Relaxed crystal structures

Rb4SeS5 (Pmc21), relaxed in r2SCAN+rVV10:
{"group": "Pmc2_1", "cell": {"a": 7.476, "b": 10.42, "c": 7.663}, "sites": [["Rb", "2a", 0, 0.4264, 0.18], ["Rb", "2a", 0, 0.8959, 0.89], ["Rb", "2b", 0.5, 0.9282, 0.1761], ["Rb", "2b", 0.5, 0.3965, 0.9016], ["Se", "2a", 0, 0.212, 0.8447], ["S", "2b", 0.5, 0.7063, 0.8668], ["S", "4c", 0.233, 0.1615, 0.0143], ["S", "4c", 0.2749, 0.6618, 0.0179]]}

CsSe4S5 (P-1), relaxed in r2SCAN+rVV10:
{"group": "P-1", "cell": {"a": 5.906, "b": 4.219, "c": 23.689, "alpha": 101.35, "beta": 100.42, "gamma": 92.78}, "sites": [["Cs", "2i", 0.2067, 0.4057, 0.4326], ["Se", "2i", 0.195, 0.0686, 0.9927], ["Se", "2i", 0.3305, 0.4918, 0.0723], ["Se", "2i", 0.5052, 0.2494, 0.1509], ["Se", "2i", 0.893, 0.3924, 0.146], ["S", "2i", 0.0175, 0.7954, 0.2224], ["S", "2i", 0.1983, 0.5983, 0.2885], ["S", "2i", 0.5463, 0.7286, 0.2905], ["S", "2i", 0.6443, 0.1041, 0.3619], ["S", "2i", 0.7129, 0.9345, 0.4384]]}

CsSe4S5 (P-1), relaxed in PBEsol:
{"group": "P-1", "cell": {"a": 5.918, "b": 4.047, "c": 23.431, "alpha": 101.34, "beta": 99.72, "gamma": 93.31}, "sites": [["Cs", "2i", 0.2085, 0.4009, 0.4318], ["Se", "2i", 0.2004, 0.0401, 0.9946], ["Se", "2i", 0.3492, 0.5073, 0.0735], ["Se", "2i", 0.5232, 0.2341, 0.1509], ["Se", "2i", 0.9108, 0.3585, 0.1405], ["S", "2i", 0.0466, 0.7813, 0.2176], ["S", "2i", 0.2259, 0.5715, 0.2838], ["S", "2i", 0.5717, 0.7272, 0.288], ["S", "2i", 0.6516, 0.1175, 0.3617], ["S", "2i", 0.7135, 0.9301, 0.438]]}

CsSe4S5 (P-1), relaxed in r2SCAN+rVV10:
{"group": "P-1", "cell": {"a": 4.33, "b": 5.802, "c": 23.064, "alpha": 86.77, "beta": 87.73, "gamma": 89.43}, "sites": [["Cs", "2i", 0.0109, 0.2833, 0.4315], ["Se", "2i", 0.106, 0.7385, 0.0763], ["Se", "2i", 0.4197, 0.7633, 0.1574], ["Se", "2i", 0.4411, 0.706, 0.9957], ["Se", "2i", 0.4621, 0.8417, 0.8405], ["S", "2i", 0.2417, 0.2476, 0.2366], ["S", "2i", 0.3348, 0.7891, 0.3603], ["S", "2i", 0.3616, 0.3452, 0.6999], ["S", "2i", 0.466, 0.6984, 0.6978], ["S", "2i", 0.4834, 0.2193, 0.5589]]}

CsSe4S5 (P-1), relaxed in r2SCAN+rVV10:
{"group": "P-1", "cell": {"a": 4.502, "b": 6.137, "c": 22.148, "alpha": 88.26, "beta": 86.22, "gamma": 84.43}, "sites": [["Cs", "2i", -0.0189, 0.3011, 0.4291], ["S", "2i", 0.424, 0.6715, 0.9993], ["S", "2i", 0.1443, 0.6953, 0.0742], ["S", "2i", 0.4041, 0.7069, 0.1484], ["S", "2i", 0.5314, 0.022, 0.1478], ["S", "2i", 0.2542, 0.1864, 0.2119], ["Se", "2i", 0.5159, 0.198, 0.2932], ["Se", "2i", 0.6869, 0.557, 0.2844], ["Se", "2i", 0.3211, 0.7503, 0.3498], ["Se", "2i", 0.5346, 0.8297, 0.4395]]}

CsSe4S5 (P-1), relaxed in r2SCAN+rVV10:
{"group": "P-1", "cell": {"a": 10.342, "b": 10.293, "c": 5.87, "alpha": 79.58, "beta": 98.74, "gamma": 90.18}, "sites": [["Cs", "2i", 0.6313, 0.1798, 0.3083], ["Se", "2i", -0.0318, 0.0366, 0.786], ["S", "2i", 0.2107, 0.0769, 0.2631], ["S", "2i", 0.3595, 0.9978, 0.1391], ["Se", "2i", 0.139, 0.3507, 0.9281], ["Se", "2i", 0.0736, 0.6944, -0.008], ["Se", "2i", 1.0945, 0.5687, 0.702], ["S", "2i", 0.566, 0.5895, 0.2326], ["S", "2i", 0.6616, 0.6, 0.5679], ["S", "2i", 0.3687, 0.5895, 0.2597]]}

KSe4S5 (P-1), relaxed in r2SCAN+rVV10:
{"group": "P-1", "cell": {"a": 9.588, "b": 10.517, "c": 6.265, "alpha": 62.31, "beta": 88.12, "gamma": 74.19}, "sites": [["K", "2i", 0.3009, 0.0491, 0.7753], ["Se", "2i", -0.0101, 0.1119, 1.0279], ["S", "2i", 0.1482, -0.0011, 0.3557], ["S", "2i", 0.347, 1.0359, 0.2847], ["Se", "2i", 0.2248, 0.3787, 1.0052], ["Se", "2i", 0.1198, 0.395, 0.3411], ["Se", "2i", 1.1128, 0.6305, 0.6907], ["S", "2i", 0.5443, 0.3489, 0.3814], ["S", "2i", 0.607, 0.4409, 0.7956], ["S", "2i", 0.4788, 0.7036, 0.2589]]}

KSe4S5 (P-1), relaxed in r2SCAN+rVV10:
{"group": "P-1", "cell": {"a": 9.515, "b": 10.307, "c": 5.967, "alpha": 92.18, "beta": 94.53, "gamma": 96.4}, "sites": [["K", "2i", 0.3134, -0.0015, 0.7174], ["Se", "2i", 0.0333, 0.0178, 0.2072], ["S", "2i", 0.1544, 0.8521, 0.2654], ["S", "2i", 0.3615, -0.0978, 0.2144], ["Se", "2i", 0.4701, 0.2369, 0.3365], ["Se", "2i", 0.1622, 0.345, 0.0313], ["Se", "2i", 0.8255, 0.3797, 0.3121], ["S", "2i", 0.3755, 0.2825, -0.0016], ["S", "2i", 0.6205, 0.4129, 0.439], ["S", "2i", 0.8, 0.4403, 0.961]]}

CsSe4S5 (P-1), relaxed in r2SCAN+rVV10:
{"group": "P-1", "cell": {"a": 9.841, "b": 10.502, "c": 6.14, "alpha": 89.19, "beta": 93.25, "gamma": 104.05}, "sites": [["Cs", "2i", 0.2972, -0.0046, 0.7174], ["Se", "2i", 0.0524, -0.0062, 0.2], ["S", "2i", 0.1386, 0.8201, 0.2326], ["S", "2i", 0.3497, 0.867, 0.2179], ["Se", "2i", 0.5048, 0.2561, 0.3529], ["Se", "2i", 0.1845, 0.315, 0.114], ["Se", "2i", 0.8504, 0.4447, 0.2806], ["S", "2i", 0.3944, 0.2907, 1.0396], ["S", "2i", 0.6512, 0.4475, 0.4272], ["S", "2i", 0.7975, 0.4727, 0.9304]]}

CsSe4S5 (P1), relaxed in r2SCAN+rVV10:
{"group": "P1", "cell": {"a": 9.71, "b": 10.24, "c": 6.431, "alpha": 84.31, "beta": 97.36, "gamma": 89.75}, "sites": [["Cs", "1a", 0.343, 0.0094, 0.7165], ["Cs", "1a", 0.7602, -0.1105, 0.2581], ["S", "1a", 0.41, 0.9002, 0.241], ["S", "1a", 0.2026, 0.8725, 0.229], ["Se", "1a", 0.0862, 0.059, 0.2217], ["Se", "1a", 1.0195, 0.1248, 0.8458], ["S", "1a", 0.8953, 0.9563, 0.7521], ["S", "1a", 0.6895, -0.0004, 0.7344], ["Se", "1a", 0.5612, 0.1961, 0.3498], ["Se", "1a", 0.2424, 0.3523, 0.084], ["Se", "1a", 0.8949, 0.3434, 0.3914], ["S", "1a", 0.4524, 0.2837, 0.0372], ["S", "1a", 0.6821, 0.363, 0.4716], ["S", "1a", 0.8747, 0.3868, 1.0445], ["Se", "1a", 0.537, 0.7179, 0.6423], ["Se", "1a", 0.8555, 0.6019, 0.9693], ["Se", "1a", 0.1972, 0.6119, 0.6709], ["S", "1a", 0.631, 0.6395, 0.9696], ["S", "1a", 0.3914, 0.5592, 0.552], ["S", "1a", 0.2485, 0.5682, 0.016]]}

CsSe4S5 (P1), relaxed in r2SCAN+rVV10:
{"group": "P1", "cell": {"a": 9.188, "b": 10.415, "c": 6.601, "alpha": 81.29, "beta": 94.62, "gamma": 73.55}, "sites": [["Cs", "1a", 0.343, 0.0094, 0.7165], ["Cs", "1a", 0.8279, 0.7014, 0.4012], ["S", "1a", 0.4553, 0.9238, 0.2427], ["S", "1a", 0.3302, 0.7912, 0.2224], ["S", "1a", 0.112, -0.1224, 0.2888], ["S", "1a", -0.0117, -0.0113, 1.0021], ["S", "1a", 0.9621, 0.852, 0.8211], ["S", "1a", 0.7647, 0.803, 0.8666], ["Se", "1a", 0.7039, 0.104, 0.4585], ["Se", "1a", 0.322, 0.2318, 0.135], ["S", "1a", 0.9905, 0.2766, 0.4341], ["Se", "1a", 0.5879, 0.1871, 0.118], ["Se", "1a", 0.77, 0.2883, 0.5667], ["S", "1a", 0.9458, 0.2856, 0.1258], ["Se", "1a", 0.4818, 0.6357, 0.6577], ["Se", "1a", 0.8638, 0.5214, 0.9863], ["S", "1a", 0.1847, 0.4851, 0.7211], ["Se", "1a", 0.5998, 0.5597, 1.0036], ["Se", "1a", 0.4025, 0.4494, 0.5834], ["S", "1a", 0.2425, 0.4618, 0.0325]]}

CsSe4S5 (P-1), relaxed in r2SCAN+rVV10:
{"group": "P-1", "cell": {"a": 9.222, "b": 20.803, "c": 6.567, "alpha": 81.64, "beta": 95.42, "gamma": 74.91}, "sites": [["Cs", "2i", 0.7432, 0.3075, 0.6421], ["Cs", "2i", 0.2339, 0.1592, 0.3339], ["S", "2i", 0.8634, 0.2696, 0.1681], ["S", "2i", 0.7478, 0.1994, 0.1408], ["S", "2i", 0.5406, 0.2304, 0.2444], ["S", "2i", 0.4002, 0.301, 0.9948], ["S", "2i", 0.3585, 0.251, 0.7592], ["S", "2i", 0.1763, 0.214, 0.7989], ["Se", "2i", 0.8931, 0.1262, 0.582], ["Se", "2i", 0.2746, 0.0709, 0.9072], ["Se", "2i", 0.0139, 0.0899, 0.929], ["Se", "2i", 0.8059, 0.0334, 0.5163], ["S", "2i", 0.5923, 0.0524, 0.6594], ["S", "2i", 0.3497, 0.9528, 0.0311], ["Se", "2i", 0.0954, 0.3628, 0.3885], ["Se", "2i", 0.7261, 0.4234, 0.0423], ["Se", "2i", 0.9907, 0.402, 0.0407], ["Se", "2i", 0.178, 0.4534, 0.4899], ["S", "2i", 0.3963, 0.4409, 0.3601], ["S", "2i", 0.6558, 0.5376, 0.9556]]}
